Relaxed surfaces of CsKSe2 (Pmc21)

Miller indices refer to the conventional cell with roughly a = 4.5 Å, b = 10.5 Å, c = 5.6 Å. A slab's termination, or an adsorbate's site, needn't be the most stable one. Unless it was free, the lattice is the bulk crystal's, which may come from another functional.

A (010) slab (4 Cs, 4 K and 8 Se atoms), relaxed in r2SCAN+rVV10:
16
Lattice="4.4924 0 0 0 5.6651 0 0 0 34.6723" pbc="T T F"
Cs 2.246 4.511 8.15
Se 0 1.877 8.811
Se 0 3.408 10.694
K 2.246 0.933 11.037
K 2.246 3.768 13.23
Se 0 0.572 13.566
Se 0 4.739 15.473
Cs 2.246 1.754 16.097
Cs 2.246 4.587 18.575
Se 0 1.907 19.199
Se 0 3.404 21.106
K 2.246 0.935 21.443
K 2.246 3.765 23.635
Se 0 0.575 23.979
Se 0 4.71 25.861
Cs 2.246 1.678 26.522

A (010) slab (4 Cs, 4 K and 8 Se atoms), relaxed in r2SCAN+rVV10:
16
Lattice="4.4924 0 0 0 5.6651 0 0 0 34.9561" pbc="T T F"
K 2.246 3.869 8.186
Se 0 0.49 8.5
Se 0 4.718 10.446
Cs 2.246 1.733 11.021
Cs 2.246 4.567 13.522
Se 0 1.887 14.138
Se 0 3.38 16.05
K 2.246 0.917 16.381
K 2.246 3.75 18.575
Se 0 0.548 18.906
Se 0 4.72 20.818
Cs 2.246 1.735 21.434
Cs 2.246 4.565 23.935
Se 0 1.886 24.51
Se 0 3.322 26.456
K 2.246 1.036 26.77

A (010) slab (6 Cs, 6 K and 12 Se atoms), relaxed in r2SCAN+rVV10 with the first 8 atoms held:
24
Lattice="4.4924 0 0 0 5.6651 0 0 0 45.0553" pbc="T T F"
Cs 2.246 4.571 18.573
Se 0 1.895 19.195
Se 0 3.39 21.106
K 2.246 0.924 21.433
K 2.246 3.757 23.623
Se 0 0.557 23.949
Se 0 4.728 25.86
Cs 2.246 1.739 26.482
Cs 2.246 4.511 8.15
Se 0 1.877 8.811
Se 0 3.408 10.694
K 2.246 0.933 11.037
K 2.246 3.768 13.23
Se 0 0.572 13.566
Se 0 4.739 15.473
Cs 2.246 1.754 16.097
Cs 2.246 4.587 28.958
Se 0 1.907 29.582
Se 0 3.404 31.489
K 2.246 0.935 31.826
K 2.246 3.765 34.018
Se 0 0.575 34.362
Se 0 4.71 36.244
Cs 2.246 1.678 36.905
